Relaxed structures: amorphous Sb33Ge30Se37

A learned potential made each cell by melting and quenching, and DFT then relaxed it at 0 K.

A cell of the glass, with its volume free (Ge29Sb32Se36), relaxed in r2SCAN+rVV10:
97
Lattice="14.0696 0 0 0 14.0696 0 0 0 14.0696" pbc="T T T"
Sb 13.179 0.984 0.175
Sb 11.602 12.239 0.368
Se 4.91 5.625 0.947
Ge 1.629 0.423 1.035
Ge 2.799 2.645 1.054
Sb 5.479 3.094 1.051
Sb 1.634 8.158 1.077
Sb 8.149 10.445 1.196
Se 9.527 2.2 1.367
Ge 3.873 11.366 1.493
Se 6.415 0.107 1.658
Se 3.9 9.042 1.932
Ge 12.177 5.582 2.184
Ge 6.156 11.866 2.244
Sb 11.957 2.383 2.43
Ge 8.249 5.742 2.382
Sb 1.445 4.442 2.519
Se 10.292 7.229 2.503
Ge 8.63 0.332 2.579
Sb 9.997 12.028 2.785
Sb 1.783 12.458 2.79
Se 6.732 7.627 2.888
Se 12.405 9.873 3.25
Ge 0.337 8.578 3.443
Se 12.082 0.091 3.774
Sb 3.661 5.834 3.819
Sb 5.041 3.296 3.922
Se 13.605 6.463 4.17
Sb 0.809 2.595 4.604
Ge 5.692 12.055 4.636
Se 10.749 4.273 4.825
Ge 8.406 5.001 4.816
Ge 8.319 0.919 4.941
Sb 11.107 8.238 4.912
Ge 3.424 13.223 4.893
Ge 7.288 8.521 4.982
Ge 3.275 1.654 5.111
Se 9.141 9.993 5.188
Se 1.686 9.321 5.32
Ge 7.142 3.039 5.605
Se 5.356 9.87 5.642
Ge 10.723 0.723 5.661
Sb 13.199 11.87 5.925
Se 7.475 12.974 5.954
Se 3.126 5.676 6.352
Se 7.619 6.617 6.456
Ge 1.159 4.378 6.597
Sb 11.665 2.91 6.886
Se 10.912 12.757 6.887
Ge 0.422 8.529 7.253
Se 12.419 9.758 7.321
Sb 2.833 12.232 7.37
Ge 3.688 2.141 7.522
Se 11.397 6.239 7.625
Ge 13.782 6.141 7.662
Sb 0.398 13.734 7.687
Sb 6.15 2.922 8.091
Se 9.447 3.01 8.157
Ge 7.42 9.848 8.304
Sb 4.862 14 8.382
Se 1.684 3.046 8.524
Se 1.787 9.551 8.95
Sb 9.299 0.409 9.138
Se 4.372 6.75 9.154
Se 8.927 11.578 9.415
Se 8.536 7.83 9.502
Sb 6.522 5.431 9.641
Se 5.545 10.55 9.825
Se 14.063 5.874 10.036
Sb 11.499 6.705 10.236
Sb 13.677 12.611 10.245
Sb 12.716 2.852 10.579
Ge 4.43 8.653 10.668
Sb 10.197 4.171 10.935
Ge 5.999 13.502 10.945
Se 1.703 14.066 10.917
Se 7.726 1.232 11.02
Ge 3.742 2.453 11.045
Sb 11.472 0.293 11.156
Sb 1.771 8.328 11.307
Se 11.519 10.013 11.328
Ge 9.235 10.73 11.604
Ge 8.106 8.486 11.713
Se 5.651 4.053 11.814
Se 5.825 8.072 12.548
Se 4.699 0.841 12.698
Ge 4.159 5.89 12.676
Se 2.117 3.568 12.914
Ge 2.693 13.565 13.03
Ge 13.633 3.504 13.105
Se 3.85 11.472 13.165
Sb 0.74 10.304 13.402
Sb 8.914 12.588 13.469
Sb 10.46 5.142 13.632
Se 9.098 7.359 13.569
Sb 13.083 6.325 13.68
Sb 12.09 9.336 13.794

A cell of the glass, with its volume free (Ge31Sb34Se38), relaxed in r2SCAN+rVV10:
103
Lattice="14.371 0 0 0 14.371 0 0 0 14.371" pbc="T T T"
Ge 13.884 13.199 0.023
Ge 5.021 1.267 0.384
Se 5.042 3.589 0.601
Se 1.383 10.045 0.629
Se 12.672 0.773 0.741
Sb 5.45 12.156 0.656
Sb 12.864 4.601 0.905
Sb 12.218 11.28 0.97
Se 7.632 6.268 1.254
Ge 10.84 13.607 1.361
Sb 3.418 7.211 1.648
Ge 2.909 11.602 1.607
Se 1.546 13.701 1.597
Se 8.858 10.214 1.842
Sb 13.002 7.29 2.029
Se 5.644 14.302 2.202
Ge 6.802 11.071 2.708
Sb 10.978 3.414 2.766
Se 10.53 7.335 2.89
Sb 2.077 3.229 3.301
Se 5.162 9.348 3.381
Sb 9.62 0.256 3.519
Sb 4.25 5.014 3.455
Ge 3.262 10.805 3.946
Se 12.946 2.315 4.125
Sb 11.734 10.403 4.161
Sb 7.056 4.032 4.265
Ge 11.198 5.546 4.372
Sb 13.746 6.301 4.668
Sb 7.759 12.637 4.763
Ge 11.891 0.29 4.943
Sb 13.498 12.505 4.958
Sb 5.698 1.668 5.137
Se 3.986 12.72 5.085
Se 1.562 9.722 5.266
Se 3.47 6.428 5.491
Ge 9.631 10.933 5.704
Sb 5.832 7.604 5.782
Ge 1.95 2.997 5.903
Se 1.304 0.689 6.01
Se 8.718 8.745 6.016
Sb 12.992 8.68 6.121
Ge 5.689 11.655 6.453
Ge 10.015 5.546 6.572
Ge 7.653 4.836 6.743
Sb 7.728 0.82 7.024
Se 0.204 4.244 7.091
Sb 4.293 3.145 7.211
Se 11.893 0.577 7.378
Ge 4.963 9.482 7.448
Se 11.038 3.522 7.464
Ge 2.523 9.519 7.53
Sb 10.581 7.907 7.743
Sb 12.667 12.488 7.777
Se 10.225 11.571 7.931
Se 6.442 6.404 8.047
Ge 5.865 13.567 8.011
Se 1.184 7.697 8.364
Sb 0.882 0.458 8.542
Ge 7.617 3.101 8.463
Sb 3.021 5.766 8.601
Sb 3.775 0.821 8.83
Sb 2.582 11.773 9.039
Ge 0.21 3.023 9.16
Ge 9.783 3.496 9.528
Se 12.589 6.181 9.513
Ge 5.585 9.051 9.813
Se 13.415 9.99 9.843
Se 6.858 12.646 9.922
Sb 8.295 8.745 10.157
Se 6.222 3.577 10.43
Se 9.377 1.21 10.546
Se 1.678 4.423 10.472
Se 12.88 2.699 10.874
Sb 4.375 6.884 10.873
Ge 11.446 4.706 11.035
Ge 13.804 7.76 10.961
Ge 0.777 11.236 10.954
Sb 4.782 11.301 10.969
Ge 4.125 1.554 11.424
Se 11.813 13.326 11.367
Se 8.088 6.548 11.589
Sb -0.001 13.728 11.726
Ge 7.684 2.336 11.896
Ge 1.841 7.323 11.945
Sb 8.835 10.998 12.03
Se 2.965 13.764 12.291
Sb 11.69 10.91 12.399
Se 6.123 0.527 12.592
Sb 2.38 9.87 12.599
Ge 10.618 1.281 12.938
Sb 3.249 3.942 12.955
Se 12.424 7.903 13.016
Ge 11.288 5.786 13.397
Se 8.881 3.287 13.612
Se 6.029 9.261 13.698
Ge 9.068 6.926 13.791
Se 1.271 2.525 13.903
Ge 8.426 9.333 14.009
Se 9.159 13.939 14.048
Sb 5.557 6.681 14.132
Se 1.788 6.174 14.202
Ge 2.67 0.667 14.264

A cell of the glass, with its volume free (Ge29Sb32Se36), relaxed in r2SCAN+rVV10:
97
Lattice="13.9755 0 0 0 13.9755 0 0 0 13.9755" pbc="T T T"
Ge 4.316 13.537 0.164
Ge 11.487 1.588 0.654
Se 8.253 2.932 0.678
Ge 0.342 3.779 0.663
Ge 4.853 7.714 0.758
Ge 4.667 2.217 0.859
Ge 6.185 4.366 0.925
Ge 8.778 8.744 0.862
Se 0.782 12.086 0.914
Se 13.894 1.465 1.183
Se 10.819 13.276 1.288
Sb 12.634 7.005 1.698
Se 1.798 8.888 2.031
Se 8.373 10.839 1.962
Sb 10.385 3.848 2.114
Se 12.222 10.291 2.412
Se 9.435 7.229 2.527
Se 5.137 12.672 2.566
Se 13.393 4.681 2.693
Ge 12.875 12.655 2.722
Sb 3.637 5.855 2.98
Ge 4.032 1.953 3.26
Sb 5.309 10.046 3.282
Ge 6.072 4.827 3.439
Sb 13.954 8.478 3.876
Sb 10.016 10.142 3.938
Sb 2.973 13.502 3.892
Sb 2.171 3.671 4.161
Se 9.094 2.845 4.387
Sb 2.791 10.061 4.634
Sb 7.327 6.858 4.673
Se 10.258 12.664 4.728
Sb 5.864 2.702 5.117
Ge 3.211 7.39 5.102
Sb 13.056 1.567 5.18
Se 11.367 5.685 5.435
Sb 7.097 10.378 5.543
Se 0.148 13.204 5.52
Sb 6.882 13.278 5.452
Ge 9.056 4.93 5.645
Se 1.043 6.511 5.707
Ge 4.294 13.186 6.221
Se 3.643 3.568 6.317
Se 12.895 10.209 6.508
Sb 10.701 1.404 6.874
Sb 5.152 6.88 6.906
Ge 9.888 11.824 7.142
Sb 0.624 3.12 7.166
Sb 3.259 10.954 7.301
Se 9.354 8.172 7.405
Ge 11.308 6.837 7.525
Ge 5.503 9.499 7.549
Se 8.01 13.377 7.803
Sb 13.863 12.226 7.934
Sb 8.606 3.931 8.149
Ge 3.741 0.546 8.241
Ge 13.069 8.472 8.157
Sb 1.787 8.15 8.297
Se 11.459 13.335 8.461
Se 1.408 1.064 8.628
Se 5.279 2.293 8.746
Sb 12.33 2.809 8.889
Ge 9.742 9.963 9.137
Sb 6.974 6.082 9.231
Se 2.754 5.748 9.292
Sb 10.806 5.135 9.511
Ge 6.065 9.762 9.997
Ge 0.921 4.183 10.149
Se 12.003 9.44 10.065
Se 3.818 12.894 10.052
Sb 6.404 12.445 10.406
Se 1.828 9.423 10.572
Sb 8.168 8.264 10.859
Se 7.835 1.48 11.176
Sb 5.234 2.146 11.333
Ge 4.078 8.882 11.25
Se 13.7 5.905 11.421
Ge 3.804 6.414 11.391
Se 0.034 13.471 11.53
Se 9.718 12.575 11.584
Sb 6.028 4.954 11.708
Se 2.117 2.723 11.817
Sb 11.511 1.919 11.924
Sb 9.18 3.739 12.214
Sb 13.679 11.182 12.693
Ge 12.713 4.224 12.791
Se 6.395 12.421 13.122
Ge 8.376 0.021 13.185
Se 10.555 9.206 13.318
Ge 11.065 11.616 13.277
Ge 1.441 0.193 13.442
Se 7.176 7.592 13.407
Se 3.981 9.736 13.487
Se 10.868 5.462 13.658
Ge 3.007 6.186 13.696
Sb 0.812 7.738 13.824
Ge 2.736 3.729 13.953

A cell of the glass, with its volume free (Ge31Sb34Se38), relaxed in r2SCAN+rVV10:
103
Lattice="14.3543 0 0 0 14.3543 0 0 0 14.3543" pbc="T T T"
Se 8.608 6.471 0.036
Ge 11.582 14.117 0.098
Sb 4.688 12.713 0.198
Se 1.148 1.201 0.29
Se 14.116 4.658 0.287
Ge 6.7 1.268 0.364
Se 0.132 8.595 0.393
Ge 3.805 3.755 0.484
Ge 9.475 12.651 0.802
Se 8.974 2.36 1
Sb 12.883 10.656 1.014
Sb 3.853 9.227 1.445
Ge 1.47 3.35 1.523
Sb 8.62 9.938 1.551
Ge 13.69 0.316 1.731
Sb 4.251 6.292 1.67
Ge 0.545 12.354 1.864
Se 4.898 2.059 2.106
Ge 13.183 6.964 2.073
Sb 3.288 14.309 2.134
Se 7.871 13.694 2.349
Se 7.13 4.496 2.946
Se 1.039 6.212 3.098
Ge 7.008 11.467 3.143
Sb 8.868 7.497 3.2
Se 11.307 4.84 3.327
Sb 14.117 2.491 3.484
Se 11.214 12.24 3.564
Ge 4.983 9.638 3.793
Se 12.876 8.796 3.917
Ge 5.629 6.04 4.036
Sb 9.157 3.318 4.147
Se 1.249 11.412 4.247
Se 4.814 13.592 4.258
Ge 3.74 11.563 4.712
Ge 10.71 8.484 4.828
Sb 1.866 1.139 4.945
Se 3.97 4.281 4.995
Se 11.592 1.208 5.108
Se 3.318 8.206 5.193
Sb 6.899 8.224 5.179
Ge 10.205 10.889 5.32
Se 6.957 1.712 5.351
Ge 12.421 5.048 5.429
Ge 12.31 13.28 5.421
Sb 0.244 6.652 5.506
Se 7.864 11.28 5.466
Ge 0.447 13.305 5.678
Ge 12.846 2.814 6.468
Ge 5.575 3.299 6.518
Ge 9.002 4.556 6.577
Sb 10.788 6.543 6.939
Sb 2.061 4.981 7.066
Se 4.061 11.52 7.089
Se 11.262 12.007 7.144
Sb 8.461 0.545 7.183
Se 6.772 5.267 7.189
Ge 3.733 9.166 7.312
Sb 0.963 2.332 7.381
Se 0.059 12.678 7.957
Se 4.422 2.104 8.193
Se 1.649 8.689 8.315
Se 5.507 8.094 8.549
Sb 6.189 13.883 8.626
Sb 8.926 2.933 8.728
Sb 11.762 2.842 8.887
Se 14.275 5.727 9.005
Se 7.661 11.648 9.272
Ge 11.855 5.527 9.422
Se 12.402 9.282 9.355
Se 8.86 7.724 9.555
Sb 2.115 12.79 9.604
Ge 1.71 10.2 10.171
Se 10.467 13.959 10.346
Sb 5.429 3.301 10.614
Sb 1.147 3.837 10.598
Ge 6.927 9.063 10.584
Sb 3.718 7.106 10.738
Ge 10.664 8.593 10.79
Sb 13.642 1.605 10.935
Sb 6.753 0.794 11.149
Ge 9.017 12.21 11.113
Ge 13.805 9.954 11.225
Se 3.548 9.588 11.625
Se 6.124 6.69 11.702
Sb 10.498 3.846 11.889
Sb 4.204 14.061 11.996
Se 9.809 10.263 12.25
Sb 0.916 13.471 12.229
Sb 3.26 2.364 12.31
Sb 9.796 1.043 12.522
Ge 13.817 7.798 12.487
Ge 0.653 5.562 12.61
Se 11.495 7.233 12.621
Sb 12.734 12.152 12.804
Se 7.89 12.848 13.13
Se 2.881 6.165 13.182
Se 6.352 3.626 13.326
Sb 12.45 2.453 13.452
Ge 8.625 4.158 13.788
Sb 2.142 11.465 14.134
Ge 6.267 7.013 14.199
Sb 6.258 9.677 14.247

A cell of the glass, with its volume free (Ge29Sb32Se36), relaxed in r2SCAN+rVV10:
97
Lattice="14.0154 0 0 0 14.0154 0 0 0 14.0154" pbc="T T T"
Ge 2.004 5.591 0.395
Ge 3.997 13.355 0.446
Ge 7.785 0.219 0.494
Sb 9.231 11.995 0.628
Se 1.202 10.359 0.656
Ge 13.557 0.267 0.807
Ge 6.854 4.692 0.843
Sb 8.73 6.592 0.83
Ge 10.719 3.461 0.99
Se 3.699 7.514 1.063
Sb 11.091 8.794 1.262
Sb 13.265 2.838 1.387
Se 12.496 6.494 1.411
Ge 9.107 1.812 1.819
Ge 2.265 12.146 1.83
Se 5.77 0.062 1.944
Se 3.19 3.969 1.874
Ge 4.887 5.628 2.058
Sb 13.019 10.719 2.231
Sb 6.266 10.997 2.433
Ge 0.737 6.329 2.556
Se 7.205 3.066 2.653
Se 7.025 8.519 2.902
Sb 10.844 5.069 3.194
Sb 0.38 13.431 3.239
Se 3.727 11.172 3.547
Se 10.093 0.809 3.713
Sb 2.497 1.322 3.655
Se 1.769 8.116 3.769
Se 10.465 10.825 3.894
Sb 12.191 2.513 4.094
Se 13.851 5 4.399
Ge 5.448 6.089 4.449
Ge 10.574 8.397 4.385
Ge 13.978 9.478 4.461
Se 7.878 5.975 4.615
Sb 4.499 13.576 4.78
Se 6.887 11.376 4.972
Ge 6.898 8.951 5.291
Se 4.938 3.948 5.454
Sb 7.529 3.593 5.623
Se 4.748 7.951 5.77
Se 1.138 11.009 5.888
Se 12.5 8.379 5.952
Sb 9.842 12.264 5.989
Sb 1.684 4.682 6.218
Sb 1.368 1.836 6.252
Ge 9.063 8.446 6.427
Se 12.178 13.25 6.56
Sb 11.296 4.855 6.76
Se 7.282 0.351 6.919
Ge 4.025 1.539 6.951
Se 3.691 13.042 7.275
Sb 10.546 2.179 7.622
Ge 1.718 8.042 7.64
Sb 13.268 11.188 7.741
Ge 6.139 12.221 7.721
Se 9.614 10.374 7.811
Ge 9.38 6.392 7.897
Se 7.424 4.854 8.153
Se 3.333 9.934 8.183
Sb 13.71 4.837 8.481
Sb 13.246 1.978 8.701
Se 3.357 6.331 8.789
Ge 6.781 1.291 9.045
Se 4.615 2.293 9.219
Se 0.595 12.9 9.227
Se 6.631 8.676 9.397
Se 0.006 8.438 9.462
Ge 4.32 8.393 9.59
Sb 8.748 3.076 9.747
Se 9.838 7.188 10.087
Se 6.621 13.121 10.136
Sb 10.646 12.664 10.337
Ge 2.023 5.149 10.585
Ge 7.452 6.767 10.806
Sb 4.036 12.755 11.04
Sb 12.195 5.303 11.146
Ge 13.26 1.589 11.373
Sb 0.895 11.698 11.548
Sb 0.51 7.23 11.706
Se 3.366 8.791 11.749
Sb 10.692 1.059 11.974
Sb 8.943 10.876 11.991
Se 4.093 5.037 12.16
Ge 12.3 11.624 12.178
Se 13.868 3.68 12.419
Ge 7.157 3.837 12.374
Sb 11.342 9.182 12.367
Sb 3.411 1.17 12.606
Se 6.988 1.358 12.577
Ge 0.85 0.166 12.652
Sb 9.839 4.776 12.909
Ge 4.758 7.214 12.901
Sb 7.228 8.309 13.08
Se 4.963 11.58 13.173
Ge 11.493 13.278 13.852

A cell of the glass, with its volume free (Ge31Sb34Se38), relaxed in r2SCAN+rVV10:
103
Lattice="14.3821 0 0 0 14.3821 0 0 0 14.3821" pbc="T T T"
Ge 1.383 1.614 0.028
Se 11.32 1.309 0.091
Ge 11.597 11.907 0.093
Se 3.151 14.104 0.386
Sb 14.305 9.176 0.483
Se 8.172 7.427 0.699
Sb 14.151 6.297 0.904
Se 6.299 4.04 1.235
Se 2.515 3.381 1.476
Ge 10.071 6.324 1.719
Ge 9.872 0.399 1.906
Se 0.057 0.815 2.107
Sb 2.786 6.412 2.122
Se 6.561 13.557 2.054
Sb 4.778 1.043 2.248
Sb 5.188 11.351 2.181
Se 9.724 4.013 2.279
Sb 2.457 12.442 2.303
Sb 12.816 2.9 2.358
Sb 6.369 8.131 2.421
Se 11.238 12.649 2.378
Sb 5.448 5.462 3.25
Se 2.657 8.8 3.199
Se 11.32 9.571 3.444
Ge 13.578 6.474 3.526
Ge 11.252 7.191 3.741
Se 11.251 1.443 3.879
Ge 1.406 1.909 4.045
Se 3.249 14.191 4.089
Se 8.072 9 4.198
Ge 12.775 13.778 4.21
Se 7.284 1.905 4.309
Ge 0.636 8.319 4.479
Sb 8.404 4.307 4.561
Sb 13.478 10.482 4.58
Ge 2.102 5.179 4.708
Sb 13.838 4.161 4.867
Se 3.745 3.354 5.098
Se 4.856 10.573 5.592
Sb 8.938 13.222 5.685
Ge 10.128 6.65 5.923
Ge 6.963 9.688 6.186
Se 11.448 13.112 6.222
Sb 10.644 3.962 6.401
Sb 0.673 0.749 6.588
Se 3.074 6.459 6.601
Ge 6.845 1.884 6.676
Ge 1.58 8.364 6.788
Se 12.348 7.147 6.879
Ge 2.934 2.089 6.999
Sb 12.163 9.761 7.077
Se 4.878 0.68 7.295
Se 8.508 11.161 7.261
Se 6.689 4.183 7.395
Ge 3.342 10.009 7.395
Se 2.195 12.132 7.463
Se 8.627 0.616 7.6
Se 6.625 8.067 7.924
Sb 0.227 4.925 8.048
Sb 13.484 2.317 8.504
Ge 8.928 4.769 8.473
Sb 9.133 7.543 8.599
Ge 14.286 9.192 8.561
Sb 5.528 12.332 8.99
Sb 2.638 3.648 9.115
Sb 4.642 5.778 9.118
Ge 0.926 11.301 9.341
Se 13.897 13.267 9.376
Sb 4.417 9.805 9.936
Se 2.618 7.119 10.129
Se 11.313 4.971 10.379
Ge 13.602 5.678 10.409
Se 10.977 11.042 10.38
Ge 4.729 1.956 10.474
Se 7.243 1.679 10.64
Ge 7.89 4.077 10.711
Ge 13.545 8.134 10.675
Se 10.977 0.44 10.819
Sb 0.946 1.965 10.771
Sb 7.745 12.289 10.817
Sb 3.874 13.761 10.839
Ge 12.321 12.871 11.097
Se 5.962 5.414 11.407
Sb 9.11 7.63 11.57
Ge 11.419 9.043 11.641
Sb 7.064 9.638 11.719
Sb 2.248 10.94 11.662
Ge 2.045 6.528 12.371
Ge 0.84 8.72 12.387
Sb 0.367 4.344 12.454
Ge 11.511 3.801 12.565
Sb 5.871 13.223 12.839
Ge 9.753 0.393 12.898
Se 4.118 2.217 12.922
Se 8.951 3.867 12.889
Ge 7.567 1.651 13.186
Se 13.449 12.797 13.205
Sb 5.019 10.611 13.718
Se 9.44 12.522 13.698
Sb 4.26 6.712 13.804
Se 11.598 5.97 14.201
Ge 4.267 4.122 14.316
Sb 11.505 9.274 14.343
